Relaxed structures: amorphous Mg0.6Nb0.4O1.16N0.29 on GaN

The learned potential PET-MAD made the insulator by melting and quenching. DFT then relaxed each cell, the stacks only partly.

A periodic stack with two interfaces, and hydrogen caps where the channel is cut (Ga120H18Mg30N136Nb20O65), relaxed in r2SCAN:
389
Lattice="9.5674 5.5237 0 -9.5674 5.5237 0 0 0 46.4034" pbc="T T T"
Ga 1.581 2.784 0.016
Ga 4.756 2.757 0.012
Ga 6.375 5.507 0.038
Ga -1.598 8.297 0.01
Ga 1.621 8.303 0.025
Ga 0.005 11.034 0.008
Ga -6.383 5.534 0.064
N -4.768 4.599 0.639
N -1.594 4.624 0.618
N 1.581 4.632 0.624
N 4.759 4.592 0.636
N 6.388 7.343 0.647
N -3.198 7.363 0.6
N -0.003 7.373 0.602
N 3.215 7.371 0.644
N 0.014 1.832 0.658
N 3.179 1.858 0.669
N -7.954 4.601 0.691
N -1.602 10.121 0.654
Ga -3.187 1.841 2.59
Ga 0.002 1.84 2.59
Ga 3.185 1.846 2.606
Ga -7.972 4.602 2.609
Ga -4.78 4.6 2.592
Ga -1.59 4.609 2.57
Ga 1.59 4.61 2.574
Ga 4.776 4.603 2.588
Ga 7.974 4.605 2.598
Ga -3.191 7.364 2.582
Ga 0.001 7.361 2.569
Ga 3.194 7.366 2.587
N 0 0 3.237
N -4.784 2.762 3.237
N -1.595 2.762 3.237
N 1.595 2.762 3.237
N 4.784 2.762 3.237
N -6.378 5.524 3.237
N -3.189 5.524 3.237
N 0 5.524 3.237
N 3.189 5.524 3.237
N 6.378 5.524 3.237
N -1.595 8.286 3.237
N 1.595 8.286 3.237
Ga 0 0 5.194
Ga -4.784 2.762 5.194
Ga -1.595 2.762 5.194
Ga 1.595 2.762 5.194
Ga 4.784 2.762 5.194
Ga -6.378 5.524 5.194
Ga -3.189 5.524 5.194
Ga 0 5.524 5.194
Ga 3.189 5.524 5.194
Ga 6.378 5.524 5.194
Ga -1.595 8.286 5.194
Ga 1.595 8.286 5.194
N -3.189 1.841 5.834
N 0 1.841 5.834
N 3.189 1.841 5.834
N -7.973 4.603 5.834
N -4.784 4.603 5.834
N -1.595 4.603 5.834
N 1.595 4.603 5.834
N 4.784 4.603 5.834
N 7.973 4.603 5.834
N -3.189 7.365 5.834
N 0 7.365 5.834
N 3.189 7.365 5.834
Ga -3.189 1.841 7.792
Ga 0 1.841 7.792
Ga 3.189 1.841 7.792
Ga -7.973 4.603 7.792
Ga -4.784 4.603 7.792
Ga -1.595 4.603 7.792
Ga 1.595 4.603 7.792
Ga 4.784 4.603 7.792
Ga 7.973 4.603 7.792
Ga -3.189 7.365 7.792
Ga 0 7.365 7.792
Ga 3.189 7.365 7.792
N 0 0 8.432
N -4.784 2.762 8.432
N -1.595 2.762 8.432
N 1.595 2.762 8.432
N 4.784 2.762 8.432
N -6.378 5.524 8.432
N -3.189 5.524 8.432
N 0 5.524 8.432
N 3.189 5.524 8.432
N 6.378 5.524 8.432
N -1.595 8.286 8.432
N 1.595 8.286 8.432
Ga 0 0 10.389
Ga -4.784 2.762 10.389
Ga -1.595 2.762 10.389
Ga 1.595 2.762 10.389
Ga 4.784 2.762 10.389
Ga -6.378 5.524 10.389
Ga -3.189 5.524 10.389
Ga 0 5.524 10.389
Ga 3.189 5.524 10.389
Ga 6.378 5.524 10.389
Ga -1.595 8.286 10.389
Ga 1.595 8.286 10.389
N -3.189 1.841 11.029
N 0 1.841 11.029
N 3.189 1.841 11.029
N -7.973 4.603 11.029
N -4.784 4.603 11.029
N -1.595 4.603 11.029
N 1.595 4.603 11.029
N 4.784 4.603 11.029
N 7.973 4.603 11.029
N -3.189 7.365 11.029
N 0 7.365 11.029
N 3.189 7.365 11.029
H -3.189 1.841 12.049
H 0 1.841 12.049
H 3.189 1.841 12.049
H -7.973 4.603 12.049
H -1.595 4.603 12.049
H 4.784 4.603 12.049
H -3.189 7.365 12.049
H 0 7.365 12.049
H 3.189 7.365 12.049
H -3.189 1.841 16.009
H 0 1.841 16.009
H 3.189 1.841 16.009
H -7.973 4.603 16.009
H -1.595 4.603 16.009
H 4.784 4.603 16.009
H -3.189 7.365 16.009
H 0 7.365 16.009
H 3.189 7.365 16.009
N -3.189 1.841 17.029
N 0 1.841 17.029
N 3.189 1.841 17.029
N -7.973 4.603 17.029
N -4.784 4.603 17.029
N -1.595 4.603 17.029
N 1.595 4.603 17.029
N 4.784 4.603 17.029
N 7.973 4.603 17.029
N -3.189 7.365 17.029
N 0 7.365 17.029
N 3.189 7.365 17.029
Ga 0 0 17.669
Ga -4.784 2.762 17.669
Ga -1.595 2.762 17.669
Ga 1.595 2.762 17.669
Ga 4.784 2.762 17.669
Ga -6.378 5.524 17.669
Ga -3.189 5.524 17.669
Ga 0 5.524 17.669
Ga 3.189 5.524 17.669
Ga 6.378 5.524 17.669
Ga -1.595 8.286 17.669
Ga 1.595 8.286 17.669
N 0 0 19.626
N -4.784 2.762 19.626
N -1.595 2.762 19.626
N 1.595 2.762 19.626
N 4.784 2.762 19.626
N -6.378 5.524 19.626
N -3.189 5.524 19.626
N 0 5.524 19.626
N 3.189 5.524 19.626
N 6.378 5.524 19.626
N -1.595 8.286 19.626
N 1.595 8.286 19.626
Ga -3.189 1.841 20.266
Ga 0 1.841 20.266
Ga 3.189 1.841 20.266
Ga -7.973 4.603 20.266
Ga -4.784 4.603 20.266
Ga -1.595 4.603 20.266
Ga 1.595 4.603 20.266
Ga 4.784 4.603 20.266
Ga 7.973 4.603 20.266
Ga -3.189 7.365 20.266
Ga 0 7.365 20.266
Ga 3.189 7.365 20.266
N -3.189 1.841 22.223
N 0 1.841 22.223
N 3.189 1.841 22.223
N -7.973 4.603 22.223
N -4.784 4.603 22.223
N -1.595 4.603 22.223
N 1.595 4.603 22.223
N 4.784 4.603 22.223
N 7.973 4.603 22.223
N -3.189 7.365 22.223
N 0 7.365 22.223
N 3.189 7.365 22.223
Ga 0 0 22.863
Ga -4.784 2.762 22.863
Ga -1.595 2.762 22.863
Ga 1.595 2.762 22.863
Ga 4.784 2.762 22.863
Ga -6.378 5.524 22.863
Ga -3.189 5.524 22.863
Ga 0 5.524 22.863
Ga 3.189 5.524 22.863
Ga 6.378 5.524 22.863
Ga -1.595 8.286 22.863
Ga 1.595 8.286 22.863
N 0 0 24.82
N -4.784 2.762 24.82
N -1.595 2.762 24.82
N 1.595 2.762 24.82
N 4.784 2.762 24.82
N -6.378 5.524 24.82
N -3.189 5.524 24.82
N 0 5.524 24.82
N 3.189 5.524 24.82
N 6.378 5.524 24.82
N -1.595 8.286 24.82
N 1.595 8.286 24.82
Ga -7.975 4.605 25.442
Ga -1.59 10.12 25.442
Ga 0.002 1.85 25.483
Ga 3.188 1.843 25.468
Ga -3.18 1.854 25.471
Ga -4.778 4.604 25.453
Ga -1.591 4.601 25.487
Ga 1.586 4.602 25.469
Ga 4.779 4.601 25.46
Ga -3.19 7.363 25.469
Ga -0.011 7.362 25.475
Ga 3.193 7.365 25.462
N 0.023 1.846 27.45
N -3.163 1.866 27.421
N -7.983 4.611 27.397
N -4.777 4.608 27.383
N -1.587 4.6 27.439
N 1.573 4.602 27.397
N 4.779 4.596 27.426
N -6.371 7.352 27.424
N -3.196 7.363 27.423
N -0.036 7.378 27.435
N 3.184 7.368 27.419
N -1.584 10.114 27.379
Ga -4.782 2.773 28.048
Ga -6.369 5.506 27.991
Ga 3.169 5.514 28.036
Ga 6.388 5.531 27.957
Ga 9.556 5.526 27.998
Ga 1.576 8.297 27.987
Ga -1.554 2.776 28.145
Ga 1.621 2.779 28.105
Ga -3.181 5.515 28.074
Ga -0.01 5.521 28.121
Ga -4.782 8.267 28.058
Ga -1.633 8.293 28.078
O -6.413 5.135 29.843
O 6.674 5.628 29.774
O 1.82 2.781 29.93
O 4.71 2.762 29.94
O -4.614 2.886 29.866
N 2.997 5.452 29.943
O 1.522 8.303 29.872
O -1.985 8.539 29.939
O -0.022 10.906 29.909
O -1.382 2.78 30.002
N -3.267 5.543 29.966
N 0.022 5.667 30.022
Nb 1.52 6.476 30.717
Mg -3.041 1.93 30.754
Nb 3.433 3.796 30.934
Nb -4.566 4.662 30.948
Nb 7.942 4.671 30.905
Mg 0.352 2.153 31.075
Nb -7.824 4.546 31.105
Mg -1.478 4.587 31.102
Mg -3.263 7.359 31.164
O 0.061 9.342 31.922
O -3.377 3.55 31.999
O 4.69 4.469 32.044
O -8.086 6.129 32.049
O 7.443 6.136 32.072
O -4.958 6.163 32.085
O 2.965 9.147 32.09
O -0.128 3.655 32.378
O 2.489 3.055 32.538
O -2.039 6.149 32.514
O -2.299 9.142 32.542
N 1.664 5.996 32.576
Mg 6.045 5.194 33.166
Mg -6.528 6.737 33.165
Nb 1.224 4.365 33.455
Mg -3.76 3.1 33.834
Mg 2.958 8.138 33.822
Nb -0.685 9.148 33.816
O 4.845 6.872 33.9
Nb -1.987 5.88 34.318
O 1.084 8.584 34.293
O -5.352 4.016 34.497
O -2.279 4.013 34.626
O 8.903 5.171 34.848
N 2.958 4.416 34.871
N -0.005 5.443 34.882
N -1.285 7.756 34.956
O 0.757 2.887 35.109
O 5.911 4.691 35.075
O -6.756 6.276 35.167
N -3.726 6.436 35.255
Nb 4.171 5.786 35.357
O 2.626 7.046 35.55
Mg 0.689 0.963 35.689
Nb 0.6 7.066 35.659
Nb -5.153 5.343 35.814
Mg -1.097 3.282 35.979
Mg -3.72 8.411 36.06
Mg 7.448 5.364 36.27
Nb 2.207 3.429 36.436
O -1.116 1.442 36.805
O -4.272 3.8 36.884
O 4.851 6.026 37.122
O 4.032 3.196 37.163
O -2.329 9.201 37.3
O 1.545 1.809 37.373
O 0.184 7.116 37.432
O -1.645 4.366 37.53
O 1.518 4.711 37.492
O -5.074 5.937 37.84
Mg 5.166 7.735 38.06
Nb -3.307 4.966 38.345
Mg -0.199 5.362 38.371
Mg -0.153 1.752 38.531
Mg -6.401 7.208 38.501
Mg 4.399 4.67 38.7
N -2.322 6.605 39.036
Nb -1.997 8.469 39.011
N -3.639 3.679 39.649
O 0.136 3.578 39.741
O 3.255 3.223 39.833
O 6.044 3.882 39.794
N 4.632 6.557 39.784
O -0.414 9.059 39.8
N 1.584 0.939 40.006
O -1.451 1.14 40.002
O 2.932 9.156 40.132
Nb 1.534 2.995 40.881
Mg -1.88 3.16 40.887
Mg 6.32 5.68 40.911
Nb 4.527 8.014 40.883
Mg 1.062 8.379 40.958
Nb -6.81 5.318 41.081
Mg 4.818 2.973 41.161
Nb -0.227 0.353 41.327
O -3.477 2.047 42.006
O -6.168 7.186 42.043
N 0.254 1.948 42.165
O 1.854 4.258 42.179
O -5.141 4.775 42.218
N 7.909 4.807 42.225
N 1.38 10.232 42.152
O -1.617 4.412 42.347
O 3.307 7.534 42.331
O 5.024 4.601 42.353
O 0.2 7.437 42.386
O -3.351 7.66 42.411
Mg -1.35 6.286 43.036
Nb 6.659 3.887 43.334
Nb -4.857 6.348 43.538
Mg 1.611 6.544 43.547
Mg -2.998 3.518 43.564
Mg -0.102 3.67 43.606
Mg 4.777 6.443 43.588
Mg 3.162 3.8 43.693
Mg 0.129 9.111 43.675
Mg 3.293 9.114 43.712
Mg 1.438 0.996 43.838
O 0.039 5.546 44.447
O -3.321 5.573 44.444
O -4.662 2.749 44.533
O 3.181 5.588 44.511
O -4.874 8.185 44.504
O -1.664 8.416 44.512
O -1.546 2.833 44.618
O 1.618 2.819 44.563
O 6.196 5.301 44.597
N -6.239 5.661 44.561
O 1.717 8.296 44.589
O 0.171 10.852 44.627
Ga -0.007 5.531 46.3
Ga -1.577 2.74 46.395
Ga -4.748 2.751 46.393
Ga -3.187 5.511 46.394
Ga 3.176 5.547 46.379

A periodic stack with two interfaces, and hydrogen caps where the channel is cut (Ga120H18Mg30N136Nb20O65), relaxed in r2SCAN:
389
Lattice="9.5674 5.5237 0 -9.5674 5.5237 0 0 0 46.421" pbc="T T T"
Ga -3.252 5.543 0.045
Ga 6.351 5.528 0.043
Ga -1.656 2.794 0.105
Ga 4.807 2.803 0.063
Ga 3.17 5.506 0.051
N -0.053 1.828 0.607
N 1.578 4.502 0.552
N -1.622 4.645 0.64
N 7.936 4.581 0.643
N -4.901 4.66 0.579
N 0.038 7.335 0.621
N -3.177 7.368 0.649
N 3.16 7.372 0.616
N 1.529 10.141 0.615
N 4.771 4.633 0.692
N 6.335 7.371 0.667
N 3.271 1.897 0.796
Ga -0.004 1.835 2.585
Ga -4.808 4.615 2.562
Ga -1.594 4.617 2.599
Ga 1.59 4.583 2.557
Ga 4.783 4.604 2.618
Ga -3.187 7.368 2.596
Ga 0.009 7.363 2.571
Ga 3.183 7.372 2.579
Ga 6.368 7.362 2.61
Ga -1.596 10.123 2.588
Ga 1.586 10.126 2.576
Ga -6.365 7.37 2.669
N 0 0 3.237
N -4.784 2.762 3.237
N -1.595 2.762 3.237
N 1.595 2.762 3.237
N 4.784 2.762 3.237
N -6.378 5.524 3.237
N -3.189 5.524 3.237
N 0 5.524 3.237
N 3.189 5.524 3.237
N 6.378 5.524 3.237
N -1.595 8.286 3.237
N 1.595 8.286 3.237
Ga 0 0 5.194
Ga -4.784 2.762 5.194
Ga -1.595 2.762 5.194
Ga 1.595 2.762 5.194
Ga 4.784 2.762 5.194
Ga -6.378 5.524 5.194
Ga -3.189 5.524 5.194
Ga 0 5.524 5.194
Ga 3.189 5.524 5.194
Ga 6.378 5.524 5.194
Ga -1.595 8.286 5.194
Ga 1.595 8.286 5.194
N -3.189 1.841 5.835
N 0 1.841 5.835
N 3.189 1.841 5.835
N -7.973 4.603 5.835
N -4.784 4.603 5.835
N -1.595 4.603 5.835
N 1.595 4.603 5.835
N 4.784 4.603 5.835
N 7.973 4.603 5.835
N -3.189 7.365 5.835
N 0 7.365 5.835
N 3.189 7.365 5.835
Ga -3.189 1.841 7.792
Ga 0 1.841 7.792
Ga 3.189 1.841 7.792
Ga -7.973 4.603 7.792
Ga -4.784 4.603 7.792
Ga -1.595 4.603 7.792
Ga 1.595 4.603 7.792
Ga 4.784 4.603 7.792
Ga 7.973 4.603 7.792
Ga -3.189 7.365 7.792
Ga 0 7.365 7.792
Ga 3.189 7.365 7.792
N 0 0 8.432
N -4.784 2.762 8.432
N -1.595 2.762 8.432
N 1.595 2.762 8.432
N 4.784 2.762 8.432
N -6.378 5.524 8.432
N -3.189 5.524 8.432
N 0 5.524 8.432
N 3.189 5.524 8.432
N 6.378 5.524 8.432
N -1.595 8.286 8.432
N 1.595 8.286 8.432
Ga 0 0 10.389
Ga -4.784 2.762 10.389
Ga -1.595 2.762 10.389
Ga 1.595 2.762 10.389
Ga 4.784 2.762 10.389
Ga -6.378 5.524 10.389
Ga -3.189 5.524 10.389
Ga 0 5.524 10.389
Ga 3.189 5.524 10.389
Ga 6.378 5.524 10.389
Ga -1.595 8.286 10.389
Ga 1.595 8.286 10.389
N -3.189 1.841 11.029
N 0 1.841 11.029
N 3.189 1.841 11.029
N -7.973 4.603 11.029
N -4.784 4.603 11.029
N -1.595 4.603 11.029
N 1.595 4.603 11.029
N 4.784 4.603 11.029
N 7.973 4.603 11.029
N -3.189 7.365 11.029
N 0 7.365 11.029
N 3.189 7.365 11.029
H -3.189 1.841 12.049
H 0 1.841 12.049
H 3.189 1.841 12.049
H -7.973 4.603 12.049
H -1.595 4.603 12.049
H 4.784 4.603 12.049
H -3.189 7.365 12.049
H 0 7.365 12.049
H 3.189 7.365 12.049
H -3.189 1.841 16.009
H 0 1.841 16.009
H 3.189 1.841 16.009
H -7.973 4.603 16.009
H -1.595 4.603 16.009
H 4.784 4.603 16.009
H -3.189 7.365 16.009
H 0 7.365 16.009
H 3.189 7.365 16.009
N -3.189 1.841 17.029
N 0 1.841 17.029
N 3.189 1.841 17.029
N -7.973 4.603 17.029
N -4.784 4.603 17.029
N -1.595 4.603 17.029
N 1.595 4.603 17.029
N 4.784 4.603 17.029
N 7.973 4.603 17.029
N -3.189 7.365 17.029
N 0 7.365 17.029
N 3.189 7.365 17.029
Ga 0 0 17.669
Ga -4.784 2.762 17.669
Ga -1.595 2.762 17.669
Ga 1.595 2.762 17.669
Ga 4.784 2.762 17.669
Ga -6.378 5.524 17.669
Ga -3.189 5.524 17.669
Ga 0 5.524 17.669
Ga 3.189 5.524 17.669
Ga 6.378 5.524 17.669
Ga -1.595 8.286 17.669
Ga 1.595 8.286 17.669
N 0 0 19.626
N -4.784 2.762 19.626
N -1.595 2.762 19.626
N 1.595 2.762 19.626
N 4.784 2.762 19.626
N -6.378 5.524 19.626
N -3.189 5.524 19.626
N 0 5.524 19.626
N 3.189 5.524 19.626
N 6.378 5.524 19.626
N -1.595 8.286 19.626
N 1.595 8.286 19.626
Ga -3.189 1.841 20.266
Ga 0 1.841 20.266
Ga 3.189 1.841 20.266
Ga -7.973 4.603 20.266
Ga -4.784 4.603 20.266
Ga -1.595 4.603 20.266
Ga 1.595 4.603 20.266
Ga 4.784 4.603 20.266
Ga 7.973 4.603 20.266
Ga -3.189 7.365 20.266
Ga 0 7.365 20.266
Ga 3.189 7.365 20.266
N -3.189 1.841 22.223
N 0 1.841 22.223
N 3.189 1.841 22.223
N -7.973 4.603 22.223
N -4.784 4.603 22.223
N -1.595 4.603 22.223
N 1.595 4.603 22.223
N 4.784 4.603 22.223
N 7.973 4.603 22.223
N -3.189 7.365 22.223
N 0 7.365 22.223
N 3.189 7.365 22.223
Ga 0 0 22.863
Ga -4.784 2.762 22.863
Ga -1.595 2.762 22.863
Ga 1.595 2.762 22.863
Ga 4.784 2.762 22.863
Ga -6.378 5.524 22.863
Ga -3.189 5.524 22.863
Ga 0 5.524 22.863
Ga 3.189 5.524 22.863
Ga 6.378 5.524 22.863
Ga -1.595 8.286 22.863
Ga 1.595 8.286 22.863
N 0 0 24.82
N -4.784 2.762 24.82
N -1.595 2.762 24.82
N 1.595 2.762 24.82
N 4.784 2.762 24.82
N -6.378 5.524 24.82
N -3.189 5.524 24.82
N 0 5.524 24.82
N 3.189 5.524 24.82
N 6.378 5.524 24.82
N -1.595 8.286 24.82
N 1.595 8.286 24.82
Ga 0.003 1.844 25.444
Ga 1.597 4.61 25.448
Ga 6.396 7.353 25.438
Ga -7.961 4.613 25.468
Ga -4.778 4.616 25.467
Ga -1.604 4.61 25.479
Ga 4.786 4.605 25.485
Ga -6.368 7.355 25.486
Ga -3.185 7.362 25.501
Ga -0.012 7.367 25.475
Ga 3.181 7.358 25.454
Ga -1.593 10.114 25.489
N 0.029 1.854 27.374
N -7.93 4.642 27.426
N -4.754 4.59 27.418
N -1.615 4.617 27.426
N 1.617 4.614 27.368
N 4.802 4.618 27.446
N 6.442 7.327 27.368
N -3.185 7.355 27.443
N -0.011 7.368 27.412
N 3.188 7.362 27.408
N -1.56 10.1 27.447
N -6.335 7.323 27.456
Ga 4.834 8.248 27.885
Ga 0.012 0.028 27.994
Ga -1.571 2.772 28.008
Ga 1.634 2.764 27.996
Ga 0.012 5.523 28.035
Ga 1.576 8.299 28.013
Ga -6.304 5.485 28.148
Ga 3.185 5.52 28.068
Ga 6.427 5.507 28.095
Ga -4.753 8.295 28.081
Ga -3.194 5.528 28.167
Ga -1.59 8.261 28.195
O 5.124 8.058 29.705
O -1.29 2.7 29.847
O 0.15 0.131 29.89
O 4.738 2.865 29.942
N 1.729 2.99 29.868
N -0.012 5.45 29.927
O 6.52 5.511 29.947
N 1.456 8.49 29.886
O -3.385 5.53 30.026
O 3.186 5.585 29.955
O -1.824 8.14 29.992
N -6.174 5.179 30.201
Nb 0.155 3.745 30.72
Nb 1.521 10.112 30.686
Mg 4.901 6.325 30.811
Mg 1.593 6.642 30.78
Mg -1.715 6.381 30.906
Mg -1.569 0.958 30.956
Nb -4.894 3.774 31.043
Mg 6.535 3.791 31.031
Mg -4.735 6.742 30.997
Nb 3.141 3.68 31.131
O 4.658 4.707 32.013
N 3.646 8.131 31.99
O -3.15 1.866 32.163
N 1.603 4.199 32.2
O -0.565 2.253 32.277
O -1.204 4.843 32.283
O 8.079 4.809 32.331
O -3.163 7.291 32.349
O 3.562 2.252 32.368
O 0.824 7.088 32.467
O -3.735 4.339 32.566
O 1.316 10.185 32.607
Nb -2.133 3.299 33.01
Mg 0.409 5.467 33.271
Mg 1.952 8.388 33.264
Mg 1.1 2.584 33.459
Mg 4.896 7.363 33.57
Mg 3.848 4.067 33.833
Nb -0.388 10.461 33.805
Nb -3.484 7.106 34.166
O 0.644 1.002 34.634
O -0.513 3.534 34.576
O 4.387 5.806 34.667
O 3.425 8.439 34.724
N 0.065 8.808 34.684
O -2.897 2.7 34.754
O 5.478 3.208 34.763
O -4.699 5.747 34.791
O 2.246 3.364 34.977
N 7.828 5.669 35.093
O 1.256 6.044 35.089
O -1.922 6.905 35.129
Mg 5.925 5.042 35.545
Nb -1.197 1.861 35.652
Mg 3.082 6.714 35.727
Nb -0.013 7.336 35.841
Nb -5.261 4.211 35.856
Mg 2.18 1.445 35.973
Nb 0.973 4.252 36.315
O 0.536 2.48 36.832
N -6.536 5.053 36.826
O -0.448 5.456 36.967
O 4.018 7.658 37.214
O 0.994 7.968 37.212
O -1.972 1.824 37.346
O -3.953 4.524 37.3
N -5.891 7.581 37.431
O 5.562 5.071 37.471
N 2.297 4.708 37.599
Mg -3.053 3.134 38.331
Nb -5.004 6.052 38.252
O -3.251 6.886 38.366
Mg 2.432 8.833 38.401
Mg -3.694 8.884 38.388
Nb 4.352 6.297 38.572
Nb 2.826 3.203 38.709
Mg -1.494 5.803 38.654
Mg 7.439 6.067 38.888
O -2.088 9.633 39.346
O -5.725 4.606 39.448
O -1.765 4.027 39.501
O 2.825 7 39.51
N 5.734 7.093 39.461
O 0.883 9.813 39.534
O 4.295 4.144 39.602
O 1.505 2.371 39.688
O -0.392 7.166 39.701
O -5.425 7.018 39.974
O -0.8 1.257 40.239
Nb -0.584 8.921 40.21
Mg -8.492 6.125 40.4
Mg 1.282 6.323 40.439
O 0.512 4.606 40.8
Nb -0.689 3.096 40.871
Mg 4.646 2.976 41.252
Nb -5.613 5.398 41.332
Mg 5.512 7.698 41.325
O -2.296 2.907 42.025
N -7.307 5.454 41.974
O -4.628 3.933 42.085
O -0.483 9.107 42.072
O 6.062 3.797 42.422
O 4.564 6.373 42.407
O -1.647 6.45 42.364
O 1.468 6.669 42.39
O -4.814 6.796 42.423
O 0.385 2.775 42.5
O 3.284 3.74 42.554
Mg 1.406 4.528 42.643
Nb -0.314 7.077 43.384
Nb 4.759 4.842 43.461
Mg 3.3 2.011 43.598
Mg -3.258 7.275 43.581
Mg 3.055 7.33 43.58
Mg -1.805 9.871 43.571
Nb -3.242 3.692 43.714
Mg -8.181 4.845 43.754
Mg -0.089 1.817 44.068
N -4.607 2.805 44.511
O 9.17 5.443 44.452
O 0.157 5.554 44.485
N -1.5 8.074 44.534
O 1.671 8.511 44.482
O 4.795 2.855 44.644
O 6.257 5.312 44.607
O -3.271 5.42 44.567
O 3.322 5.573 44.627
O -1.688 2.887 44.655
N 1.987 1.231 44.905
Ga 1.67 2.569 46.405
Ga -4.819 2.787 46.4
Ga 0.007 5.495 46.363
Ga 9.487 5.497 46.358
Ga -6.548 5.705 46.387
Ga -1.571 8.256 46.396
Ga 1.586 8.313 46.354
